Relaxed surfaces of Sc5N4Zr5 (P-3m1)

Miller indices refer to the conventional cell with roughly a = 3.2 Å, c = 25.9 Å. A slab's termination, or an adsorbate's site, needn't be the most stable one. Unless it was free, the lattice is the bulk crystal's, which may come from another functional.

A (0001) slab (4 N, 5 Sc and 5 Zr atoms), relaxed in PBEsol with the first 8 atoms held:
14
Lattice="3.1765 0 0 -1.5883 2.751 0 0 0 38.0263" pbc="T T F"
Zr 0 0 12.582
Zr 0 1.834 15.146
Zr 0 0 17.665
Sc 0 1.834 20.455
N 0 0 21.567
Sc 1.588 0.917 22.98
N 0 1.834 24.188
Sc 0 0 25.491
Zr -0.007 1.838 7.558
Zr 1.578 0.923 9.99
N 1.588 0.917 26.783
Sc 0 1.834 27.997
N 0 0 29.418
Sc 1.588 0.917 30.512

A (10-16) slab (20 N, 25 Sc and 25 Zr atoms), relaxed in PBEsol:
70
Lattice="3.1765 0 0 0 30.6422 0 0 0 25.1107" pbc="T T F"
Sc 0 3.125 7.531
Zr 0 6.389 7.635
N 1.588 1.782 7.753
Zr 1.588 15.397 7.789
Sc 0 0.08 7.913
N 1.588 29.267 7.948
Zr 1.588 12.241 8.05
N 1.588 22.949 8.145
N 1.588 26.12 8.074
Sc 0 27.686 8.076
Zr 1.588 9.037 8.224
Sc 0 21.602 8.219
Sc 0 24.645 8.175
Zr 0 17.947 8.434
Zr 1.588 5.046 9.779
Sc 1.588 1.79 9.941
Zr 0 14.041 9.963
N 0 0.321 10.076
Zr 0 10.829 10.196
N 0 27.784 10.22
Sc 1.588 29.321 10.172
N 0 24.627 10.307
Sc 1.588 26.222 10.308
N 0 21.441 10.352
Sc 1.588 23.106 10.404
Zr 0 7.668 10.456
Sc 1.588 19.989 10.494
Zr 1.588 16.641 10.644
Zr 0 3.668 12.162
Sc 0 0.301 12.269
Zr 1.588 12.538 12.313
Sc 0 27.841 12.449
N 1.588 29.496 12.435
N 1.588 26.303 12.519
Zr 1.588 9.394 12.555
N 1.588 23.127 12.592
Sc 0 24.715 12.555
N 1.588 19.933 12.676
Sc 0 21.589 12.662
Zr 1.588 6.249 12.798
Sc 0 18.486 12.841
Zr 0 15.12 12.949
Zr 1.588 2.147 14.467
Sc 1.588 29.441 14.617
Zr 0 11.119 14.654
Sc 1.588 26.323 14.707
Sc 1.588 23.207 14.803
N 0 24.802 14.804
N 0 27.988 14.759
Zr 0 7.958 14.915
Sc 1.588 20.109 14.939
N 0 21.645 14.891
N 0 18.467 15.034
Zr 0 4.747 15.147
Sc 1.588 16.997 15.17
Zr 1.588 13.741 15.331
Zr 0 0.841 16.677
Zr 1.588 9.75 16.886
Sc 0 24.784 16.936
Sc 0 27.828 16.891
Sc 0 21.744 17.034
N 1.588 23.31 17.037
N 1.588 26.481 16.966
Zr 1.588 6.547 17.061
Sc 0 18.707 17.197
N 1.588 20.162 17.162
Zr 1.588 3.39 17.322
N 1.588 17.005 17.358
Zr 0 12.399 17.475
Sc 0 15.663 17.58

A (10-12) slab (16 N, 20 Sc and 20 Zr atoms), relaxed in PBEsol with the first 24 atoms held:
56
Lattice="3.1765 0 0 0 26.3965 0 0 0 28.1472" pbc="T T F"
Zr 0 6.507 11.669
N 1.588 20.839 11.91
N 0 26.142 12.103
Sc 0 19.56 12.576
Zr 0 11.478 12.728
Sc 1.588 24.676 12.728
Sc 0 3.396 12.881
N 0 23.211 13.354
N 1.588 2.118 13.546
Zr 0 16.449 13.788
Zr 0 8.588 13.988
Sc 1.588 21.838 13.999
Sc 0 0.544 14.149
Zr 1.588 13.794 14.16
Zr 1.588 5.934 14.36
N 0 20.265 14.601
N 1.588 25.568 14.794
Sc 1.588 18.987 15.266
Zr 1.588 10.905 15.419
Sc 0 24.103 15.419
Sc 1.588 2.823 15.572
N 1.588 22.637 16.044
N 0 1.544 16.237
Zr 1.588 15.875 16.478
Sc 0 4.289 7.464
N 1.588 3.128 8.095
Zr 0 9.472 8.691
Sc 0 1.617 8.895
Zr 1.588 6.902 9.098
N 1.588 0.272 9.455
Zr 1.588 11.776 10.03
Sc 0 25.229 10.142
Sc 1.588 3.988 10.175
N 1.588 23.779 10.722
N 0 2.644 10.82
Zr 1.588 9.134 11.335
Zr 1.588 16.699 11.329
Sc 0 22.388 11.349
Sc 1.588 1.141 11.489
Zr 0 14.206 11.49
Zr 1.588 8.177 16.657
Sc 0 21.241 16.658
Zr 0 5.684 16.819
Zr 0 13.249 16.812
Sc 1.588 26.391 16.798
N 1.588 19.739 17.327
N 0 25 17.425
Sc 0 18.394 17.972
Sc 1.588 23.55 18.005
Zr 0 10.607 18.117
N 0 22.11 18.692
Zr 0 15.481 19.049
Sc 1.588 20.765 19.252
Zr 1.588 12.91 19.456
N 0 19.255 20.052
Sc 1.588 18.094 20.683

A (10-13) slab (16 N, 20 Sc and 20 Zr atoms), relaxed in PBEsol with the first 26 atoms held:
56
Lattice="3.1765 0 0 1.5883 27.1037 0 0 0 27.7857" pbc="T T F"
N 1.588 26.111 11.604
Zr 1.588 8.457 11.737
Zr 3.177 5.779 11.843
Sc 3.177 24.591 12.081
Zr 1.588 16.299 12.318
Zr 3.177 13.62 12.425
N 1.588 23.071 12.557
Sc 3.177 2.563 12.741
Sc 3.177 21.641 13.063
N 1.588 1.225 13.276
Zr 3.177 10.62 13.391
N 1.588 20.016 13.506
Sc 1.588 26.703 13.719
Sc 3.177 18.677 14.041
N 3.177 25.273 14.224
Zr 3.177 7.62 14.357
Zr 1.588 4.942 14.464
Sc 1.588 23.753 14.701
Zr 3.177 15.461 14.938
Zr 1.588 12.783 15.045
N 3.177 22.233 15.178
Sc 1.588 1.725 15.361
Sc 1.588 20.803 15.683
N 3.177 0.387 15.896
Zr 1.588 9.782 16.011
N 3.177 19.178 16.127
Sc 3.177 4.015 7.455
N 1.588 2.793 7.961
Sc 3.177 1.211 8.602
N 3.177 26.911 9.022
Zr 3.177 9.128 9.217
Zr 1.588 6.472 9.34
Sc 1.588 25.425 9.56
N 3.177 23.906 9.992
Sc 1.588 3.435 10.116
Sc 1.588 22.503 10.489
N 3.177 2.026 10.62
Zr 1.588 11.318 10.789
N 3.177 20.883 10.943
Sc 1.588 0.464 11.134
Sc 1.588 19.601 11.387
Sc 3.177 25.892 16.301
Sc 1.588 17.818 16.665
N 1.588 24.44 16.795
Zr 3.177 4.453 16.888
Zr 1.588 6.95 16.97
Sc 3.177 22.945 17.229
Zr 3.177 12.048 17.591
Zr 1.588 14.726 17.605
N 1.588 21.421 17.771
Sc 3.177 20.012 18.181
Zr 3.177 9.263 18.642
N 1.588 18.421 18.777
Sc 3.177 17.176 19.322
Zr 1.588 11.489 20.133
Zr 3.177 14.034 20.072
